Relaxed structures from a DFT study of RuCp2 adsorbed on chlorinated rutile TiO2(110), with 2.6 terminal Cl and 2.6 bridging Cl per nm²

They can include metastable forms and reference structures, such as a clean host or a free molecule. Learned potentials proposed many of the starting structures, and made any amorphous part.

A slab (C10Cl6H22O75RuTi36), relaxed in r2SCAN+rVV10 with the first 54 atoms held:
150
Lattice="10.9719 0 0 3.3121 10.4601 0 0 0 32" pbc="T T F"
H 0.694 0.504 5
H 3.074 2.247 5
H 5.455 3.991 5
H 7.835 5.734 5
H 10.216 7.477 5
H 12.597 9.221 5
H 6.2 1.511 5.433
O 2.484 1.582 5.391
O 4.865 3.325 5.391
H 8.581 3.255 5.433
H 10.962 4.998 5.433
O 7.245 5.068 5.391
H 2.371 6.741 5.433
O 9.626 6.812 5.391
H 4.751 8.485 5.433
O 12.007 8.555 5.391
H 7.132 10.228 5.433
O 3.415 10.299 5.391
O 6.676 0.872 6.001
O 9.057 2.615 6.001
O 11.438 4.358 6.001
O 2.846 6.102 6.001
O 5.227 7.845 6.001
O 7.608 9.588 6.001
Ti 0 0 7.27
Ti 5.486 0 7.27
O 9.032 0.152 7.27
O 4.321 1.591 7.27
Ti 2.381 1.743 7.27
Ti 7.867 1.743 7.27
O 11.413 1.895 7.27
O 6.701 3.335 7.27
Ti 4.761 3.487 7.27
Ti 10.247 3.487 7.27
O 2.821 3.639 7.27
O 9.082 5.078 7.27
Ti 1.656 5.23 7.27
Ti 7.142 5.23 7.27
O 5.202 5.382 7.27
O 11.463 6.821 7.27
Ti 4.037 6.973 7.27
Ti 9.523 6.973 7.27
O 7.583 7.125 7.27
O 2.871 8.565 7.27
Ti 6.417 8.717 7.27
Ti 11.903 8.717 7.27
O 9.963 8.869 7.27
O 5.252 10.308 7.27
O 6.676 0.872 8.538
O 9.057 2.615 8.538
O 11.438 4.358 8.538
O 2.846 6.102 8.538
O 5.227 7.845 8.538
O 7.608 9.588 8.538
O 0.027 0 9.273
O 2.414 1.744 9.304
O 4.76 3.455 9.297
O 7.163 5.219 9.277
O 9.55 6.973 9.292
O 11.908 8.704 9.284
Ti 5.906 4.31 10.443
Ti 13.105 9.573 10.376
O 8.627 0.71 10.534
Ti 1.289 0.923 10.492
O 10.998 2.453 10.537
Ti 9.07 2.621 10.544
O 7.137 2.752 10.543
O 2.416 4.203 10.543
O 9.504 4.49 10.541
O 4.8 5.946 10.526
Ti 8.362 6.119 10.474
O 11.893 6.247 10.534
O 7.182 7.688 10.531
O 3.298 7.993 10.531
O 9.566 9.438 10.547
Ti 7.609 9.59 10.523
O 5.687 9.732 10.54
Ti 6.694 0.851 10.564
O 4.763 1.01 10.571
Ti 11.463 4.346 10.585
Ti 2.856 6.097 10.552
Ti 5.234 7.832 10.643
Ti 10.678 7.788 10.621
Ti 3.597 2.619 10.731
O 4.798 3.499 11.837
O 7.165 5.213 11.768
O 9.533 6.963 11.822
O 11.93 8.716 11.826
O 14.278 10.448 11.782
O 2.379 1.721 11.85
O 11.463 4.365 12.5
O 2.85 6.102 12.495
O 5.231 7.841 12.536
O 7.613 9.573 12.504
O 6.712 0.875 12.579
O 9.064 2.592 12.567
Ti 7.161 5.222 13.535
Ti 11.914 8.709 13.649
Ti 3.326 10.452 13.55
Ti 7.892 1.75 13.682
O 11.402 1.863 13.837
O 6.742 3.344 13.84
Ti 10.403 3.581 13.85
O 9.081 5.078 13.818
O 5.261 5.392 13.784
Ti 3.945 6.894 13.804
O 7.574 7.086 13.802
O 2.883 8.58 13.843
Ti 6.471 8.74 13.804
O 5.218 10.274 13.821
O 9.055 0.146 13.875
O 4.337 1.599 13.877
O 2.85 3.594 13.865
O 11.468 6.857 13.898
O 9.995 8.865 13.852
Ti 8.691 10.393 13.879
Ti 2.38 1.727 14.035
Ti 4.787 3.509 14.018
Ti 1.7 5.229 13.954
Ti 9.521 6.96 14.02
O 11.475 4.371 15.032
O 2.89 6.077 15.011
O 7.588 9.558 14.995
Cl 9.078 2.708 15.649
Cl 6.66 0.815 15.659
Cl 5.268 7.798 15.651
H 11.273 8.954 15.929
Cl 4.886 3.701 16.235
Cl 2.248 1.594 16.253
Cl 9.358 6.937 16.25
C 12.218 8.797 16.443
H 9.826 0.395 16.473
C 13.151 9.829 16.812
H 12.056 6.659 17.106
C 12.566 7.606 17.164
C 3.096 9.267 17.747
C 2.735 7.903 17.962
H 3.927 9.786 18.199
H 9.176 9.737 18.35
H 3.245 7.208 18.611
Ru 12.03 9.193 18.553
H 7.478 1.343 18.968
C 9.978 9.721 19.073
C 7.526 0.353 19.396
H 9.933 7.613 19.821
C 10.383 8.593 19.848
C 11.777 10.361 20.374
C 11.496 8.988 20.654
H 9.249 0.492 20.822
H 12.029 8.36 21.35

A slab (C10Cl6H22O75RuTi36), relaxed in r2SCAN+rVV10 with the first 54 atoms held:
150
Lattice="10.9719 0 0 3.3121 10.4601 0 0 0 32" pbc="T T F"
H 0.694 0.504 5
H 3.074 2.247 5
H 5.455 3.991 5
H 7.835 5.734 5
H 10.216 7.477 5
H 12.597 9.221 5
H 6.2 1.511 5.433
O 2.484 1.582 5.391
O 4.865 3.325 5.391
H 8.581 3.255 5.433
H 10.962 4.998 5.433
O 7.245 5.068 5.391
H 2.371 6.741 5.433
O 9.626 6.812 5.391
H 4.751 8.485 5.433
O 12.007 8.555 5.391
H 7.132 10.228 5.433
O 3.415 10.299 5.391
O 6.676 0.872 6.001
O 9.057 2.615 6.001
O 11.438 4.358 6.001
O 2.846 6.102 6.001
O 5.227 7.845 6.001
O 7.608 9.588 6.001
Ti 0 0 7.27
Ti 5.486 0 7.27
O 9.032 0.152 7.27
O 4.321 1.591 7.27
Ti 2.381 1.743 7.27
Ti 7.867 1.743 7.27
O 11.413 1.895 7.27
O 6.701 3.335 7.27
Ti 4.761 3.487 7.27
Ti 10.247 3.487 7.27
O 2.821 3.639 7.27
O 9.082 5.078 7.27
Ti 1.656 5.23 7.27
Ti 7.142 5.23 7.27
O 5.202 5.382 7.27
O 11.463 6.821 7.27
Ti 4.037 6.973 7.27
Ti 9.523 6.973 7.27
O 7.583 7.125 7.27
O 2.871 8.565 7.27
Ti 6.417 8.717 7.27
Ti 11.903 8.717 7.27
O 9.963 8.869 7.27
O 5.252 10.308 7.27
O 6.676 0.872 8.538
O 9.057 2.615 8.538
O 11.438 4.358 8.538
O 2.846 6.102 8.538
O 5.227 7.845 8.538
O 7.608 9.588 8.538
O 0.031 0.001 9.273
O 2.414 1.743 9.307
O 4.761 3.455 9.299
O 7.163 5.218 9.28
O 9.547 6.971 9.29
O 11.911 8.703 9.281
Ti 5.908 4.31 10.443
Ti 13.111 9.578 10.369
O 8.629 0.71 10.53
Ti 1.293 0.924 10.499
O 11 2.453 10.54
Ti 9.07 2.62 10.545
O 7.137 2.752 10.546
O 2.417 4.202 10.544
O 9.504 4.49 10.542
O 4.801 5.946 10.526
Ti 2.856 6.095 10.548
Ti 8.36 6.117 10.483
O 11.896 6.249 10.533
O 7.182 7.687 10.533
O 3.297 7.993 10.534
O 9.565 9.437 10.544
Ti 7.611 9.59 10.524
O 5.687 9.731 10.541
Ti 6.695 0.85 10.568
O 4.764 1.009 10.572
Ti 11.462 4.345 10.591
Ti 5.235 7.833 10.641
Ti 10.672 7.782 10.605
Ti 3.599 2.621 10.731
O 4.799 3.499 11.839
O 7.165 5.217 11.773
O 9.539 6.96 11.819
O 11.922 8.725 11.813
O 14.278 10.447 11.784
O 2.384 1.718 11.854
O 11.464 4.368 12.502
O 2.854 6.093 12.496
O 5.232 7.841 12.539
O 7.613 9.57 12.507
O 6.713 0.871 12.58
O 9.067 2.588 12.566
Ti 7.162 5.23 13.541
Ti 11.888 8.741 13.613
Ti 3.322 10.454 13.556
Ti 7.885 1.762 13.687
O 11.411 1.862 13.833
O 6.746 3.347 13.841
O 9.083 5.074 13.82
O 5.26 5.392 13.782
Ti 3.933 6.906 13.794
O 7.588 7.086 13.82
O 2.874 8.576 13.84
Ti 6.482 8.734 13.803
O 5.213 10.267 13.84
O 9.053 0.141 13.87
O 4.34 1.601 13.876
O 2.852 3.597 13.872
Ti 10.402 3.576 13.853
O 11.482 6.868 13.892
O 9.993 8.86 13.856
Ti 8.69 10.403 13.89
Ti 2.384 1.723 14.037
Ti 4.784 3.52 14.016
Ti 1.697 5.232 13.963
Ti 9.546 6.95 14.034
O 11.475 4.369 15.034
O 2.877 6.099 15.02
O 7.585 9.56 14.998
Cl 9.096 2.675 15.639
Cl 6.673 0.801 15.651
Cl 5.284 7.763 15.654
H 12.591 7.963 16.074
Cl 4.898 3.709 16.236
H 3.634 9.809 16.151
Cl 2.273 1.607 16.257
Cl 9.446 6.902 16.261
C 12.619 8.866 16.674
C 13.689 9.824 16.727
C 11.683 9.204 17.703
C 10.092 0.287 17.778
H 10.768 8.678 17.917
H 3.779 6.101 18.028
H 10.709 1.126 18.057
C 12.169 10.363 18.378
H 5.494 8.094 18.629
Ru 13.613 8.724 18.592
C 3.668 6.815 18.831
C 4.575 7.871 19.148
H 8.369 0.405 19.198
H 12.695 6.223 19.769
C 2.576 6.883 19.751
C 4.045 8.594 20.259
C 2.808 7.983 20.633
H 4.497 9.452 20.73
H 13.135 8.297 21.439

A slab (C10Cl6H22O75RuTi36), relaxed in r2SCAN+rVV10 with the first 54 atoms held:
150
Lattice="10.9719 0 0 3.3121 10.4601 0 0 0 32" pbc="T T F"
H 0.694 0.504 5
H 3.074 2.247 5
H 5.455 3.991 5
H 7.835 5.734 5
H 10.216 7.477 5
H 12.597 9.221 5
H 6.2 1.511 5.433
O 2.484 1.582 5.391
O 4.865 3.325 5.391
H 8.581 3.255 5.433
H 10.962 4.998 5.433
O 7.245 5.068 5.391
H 2.371 6.741 5.433
O 9.626 6.812 5.391
H 4.751 8.485 5.433
O 12.007 8.555 5.391
H 7.132 10.228 5.433
O 3.415 10.299 5.391
O 6.676 0.872 6.001
O 9.057 2.615 6.001
O 11.438 4.358 6.001
O 2.846 6.102 6.001
O 5.227 7.845 6.001
O 7.608 9.588 6.001
Ti 0 0 7.27
Ti 5.486 0 7.27
O 9.032 0.152 7.27
O 4.321 1.591 7.27
Ti 2.381 1.743 7.27
Ti 7.867 1.743 7.27
O 11.413 1.895 7.27
O 6.701 3.335 7.27
Ti 4.761 3.487 7.27
Ti 10.247 3.487 7.27
O 2.821 3.639 7.27
O 9.082 5.078 7.27
Ti 1.656 5.23 7.27
Ti 7.142 5.23 7.27
O 5.202 5.382 7.27
O 11.463 6.821 7.27
Ti 4.037 6.973 7.27
Ti 9.523 6.973 7.27
O 7.583 7.125 7.27
O 2.871 8.565 7.27
Ti 6.417 8.717 7.27
Ti 11.903 8.717 7.27
O 9.963 8.869 7.27
O 5.252 10.308 7.27
O 6.676 0.872 8.538
O 9.057 2.615 8.538
O 11.438 4.358 8.538
O 2.846 6.102 8.538
O 5.227 7.845 8.538
O 7.608 9.588 8.538
O 0.031 0.002 9.273
O 2.414 1.743 9.307
O 4.761 3.455 9.299
O 7.163 5.218 9.28
O 9.547 6.971 9.29
O 11.911 8.704 9.281
Ti 5.909 4.309 10.443
Ti 13.112 9.576 10.369
O 8.629 0.71 10.53
Ti 1.292 0.924 10.499
O 10.999 2.454 10.54
Ti 9.071 2.621 10.544
O 7.137 2.752 10.546
O 2.417 4.202 10.543
O 9.504 4.49 10.543
O 4.801 5.947 10.525
Ti 2.858 6.095 10.548
Ti 8.36 6.117 10.482
O 11.896 6.249 10.533
O 7.182 7.687 10.532
O 3.297 7.993 10.534
O 9.566 9.437 10.543
Ti 7.611 9.591 10.524
O 5.688 9.731 10.542
Ti 6.697 0.849 10.567
O 4.764 1.009 10.572
Ti 11.463 4.345 10.59
Ti 5.236 7.832 10.641
Ti 10.673 7.781 10.605
Ti 3.599 2.619 10.73
O 4.799 3.499 11.839
O 7.165 5.218 11.772
O 9.538 6.961 11.818
O 11.922 8.725 11.813
O 14.277 10.448 11.784
O 2.383 1.719 11.855
O 11.465 4.367 12.502
O 2.854 6.093 12.496
O 5.233 7.841 12.539
O 7.614 9.569 12.507
O 6.714 0.872 12.579
O 9.067 2.588 12.566
Ti 7.162 5.23 13.541
Ti 11.889 8.741 13.613
Ti 3.322 10.454 13.557
Ti 7.886 1.762 13.687
O 11.411 1.863 13.834
O 6.746 3.347 13.841
O 9.083 5.075 13.819
O 5.26 5.392 13.782
Ti 3.934 6.905 13.793
O 7.588 7.086 13.821
O 2.874 8.576 13.839
Ti 6.481 8.736 13.802
O 5.214 10.268 13.838
O 9.054 0.141 13.871
O 4.34 1.601 13.875
O 2.853 3.598 13.872
Ti 10.402 3.576 13.852
O 11.483 6.869 13.892
O 9.993 8.86 13.857
Ti 8.691 10.402 13.89
Ti 2.384 1.724 14.035
Ti 4.784 3.52 14.016
Ti 1.696 5.232 13.963
Ti 9.545 6.95 14.034
O 11.474 4.369 15.033
O 2.878 6.099 15.019
O 7.585 9.561 14.998
Cl 9.094 2.678 15.638
Cl 6.672 0.801 15.651
Cl 5.283 7.765 15.653
H 12.598 7.962 16.074
H 3.636 9.815 16.145
Cl 4.898 3.709 16.235
Cl 2.275 1.607 16.256
Cl 9.447 6.903 16.261
C 12.624 8.867 16.671
C 13.69 9.83 16.72
C 11.688 9.206 17.7
C 10.091 0.296 17.767
H 10.775 8.677 17.918
H 10.705 1.139 18.042
H 3.803 6.121 18.033
C 12.17 10.369 18.37
H 5.506 8.125 18.625
Ru 13.622 8.738 18.588
C 3.688 6.836 18.834
C 4.589 7.899 19.147
H 8.369 0.412 19.189
H 12.719 6.236 19.775
C 2.596 6.901 19.754
C 4.055 8.622 20.255
C 2.822 8.005 20.633
H 4.502 9.486 20.723
H 13.148 8.319 21.437

A slab (C10Cl6H22O75RuTi36), relaxed in r2SCAN+rVV10 with the first 54 atoms held:
150
Lattice="10.9719 0 0 3.3121 10.4601 0 0 0 32" pbc="T T F"
H 0.694 0.504 5
H 3.074 2.247 5
H 5.455 3.991 5
H 7.835 5.734 5
H 10.216 7.477 5
H 12.597 9.221 5
H 6.2 1.511 5.433
O 2.484 1.582 5.391
O 4.865 3.325 5.391
H 8.581 3.255 5.433
H 10.962 4.998 5.433
O 7.245 5.068 5.391
H 2.371 6.741 5.433
O 9.626 6.812 5.391
H 4.751 8.485 5.433
O 12.007 8.555 5.391
H 7.132 10.228 5.433
O 3.415 10.299 5.391
O 6.676 0.872 6.001
O 9.057 2.615 6.001
O 11.438 4.358 6.001
O 2.846 6.102 6.001
O 5.227 7.845 6.001
O 7.608 9.588 6.001
Ti 0 0 7.27
Ti 5.486 0 7.27
O 9.032 0.152 7.27
O 4.321 1.591 7.27
Ti 2.381 1.743 7.27
Ti 7.867 1.743 7.27
O 11.413 1.895 7.27
O 6.701 3.335 7.27
Ti 4.761 3.487 7.27
Ti 10.247 3.487 7.27
O 2.821 3.639 7.27
O 9.082 5.078 7.27
Ti 1.656 5.23 7.27
Ti 7.142 5.23 7.27
O 5.202 5.382 7.27
O 11.463 6.821 7.27
Ti 4.037 6.973 7.27
Ti 9.523 6.973 7.27
O 7.583 7.125 7.27
O 2.871 8.565 7.27
Ti 6.417 8.717 7.27
Ti 11.903 8.717 7.27
O 9.963 8.869 7.27
O 5.252 10.308 7.27
O 6.676 0.872 8.538
O 9.057 2.615 8.538
O 11.438 4.358 8.538
O 2.846 6.102 8.538
O 5.227 7.845 8.538
O 7.608 9.588 8.538
O 2.426 1.75 9.296
O 4.771 3.463 9.302
O 7.157 5.212 9.273
O 9.551 6.972 9.284
O 11.91 8.704 9.291
O 3.332 10.452 9.276
Ti 1.277 0.902 10.445
Ti 8.359 6.101 10.38
O 8.628 0.716 10.534
O 10.998 2.454 10.529
Ti 9.083 2.606 10.545
O 2.417 4.202 10.539
Ti 5.89 4.293 10.49
O 9.505 4.496 10.54
O 4.801 5.945 10.528
Ti 2.865 6.082 10.549
O 11.891 6.244 10.535
O 7.19 7.686 10.528
O 3.305 7.991 10.538
O 9.561 9.434 10.546
Ti 7.624 9.57 10.524
Ti 13.098 9.562 10.469
O 5.689 9.729 10.536
Ti 6.682 0.867 10.571
O 4.765 1.01 10.572
O 7.135 2.751 10.551
Ti 11.455 4.357 10.591
Ti 5.236 7.835 10.643
Ti 10.795 7.874 10.623
Ti 3.578 2.605 10.729
O 0.006 0.003 11.765
O 2.378 1.72 11.834
O 7.174 5.227 11.781
O 9.533 6.959 11.825
O 11.923 8.716 11.823
O 4.795 3.5 11.85
O 11.462 4.359 12.501
O 2.851 6.085 12.494
O 5.247 7.828 12.539
O 7.613 9.569 12.509
O 6.706 0.865 12.582
O 9.061 2.602 12.56
Ti 3.329 10.449 13.532
Ti 7.158 5.22 13.551
Ti 7.894 1.752 13.675
Ti 9.56 6.943 13.651
O 9.064 0.154 13.836
O 11.414 1.86 13.807
O 9.091 5.074 13.835
O 5.264 5.401 13.817
Ti 3.938 6.89 13.789
O 7.589 7.094 13.836
O 2.893 8.585 13.789
Ti 6.483 8.728 13.804
O 5.224 10.278 13.793
O 4.34 1.6 13.872
O 6.748 3.347 13.852
O 2.858 3.597 13.868
Ti 10.403 3.57 13.858
O 11.445 6.828 13.883
O 9.977 8.841 13.875
Ti 8.699 10.389 13.889
Ti 2.376 1.711 14.018
Ti 4.782 3.498 14.031
Ti 1.703 5.215 13.962
Ti 11.927 8.726 14.017
O 11.484 4.347 15.036
O 2.871 6.101 15.011
O 7.589 9.551 15.005
Cl 9.139 2.586 15.63
Cl 6.641 0.834 15.653
Cl 5.166 7.909 15.658
H 9.235 7.707 15.894
Cl 2.247 1.575 16.236
Cl 12.103 8.762 16.247
Cl 4.872 3.696 16.25
H 6.96 6.255 16.276
C 9.164 6.743 16.396
C 7.94 6.03 16.671
C 10.2 6.155 17.199
H 11.234 6.456 17.217
C 8.232 5.019 17.631
H 7.522 4.309 18.026
C 9.619 5.098 17.953
H 8.194 9.863 18.149
Ru 8.642 7.003 18.467
H 10.146 4.457 18.642
H 6.107 8.368 18.946
C 8.221 9.095 18.909
C 7.114 8.301 19.33
C 9.372 8.678 19.648
H 10.367 9.085 19.552
C 7.576 7.39 20.328
C 8.972 7.624 20.527
H 6.977 6.655 20.842
H 9.612 7.098 21.218
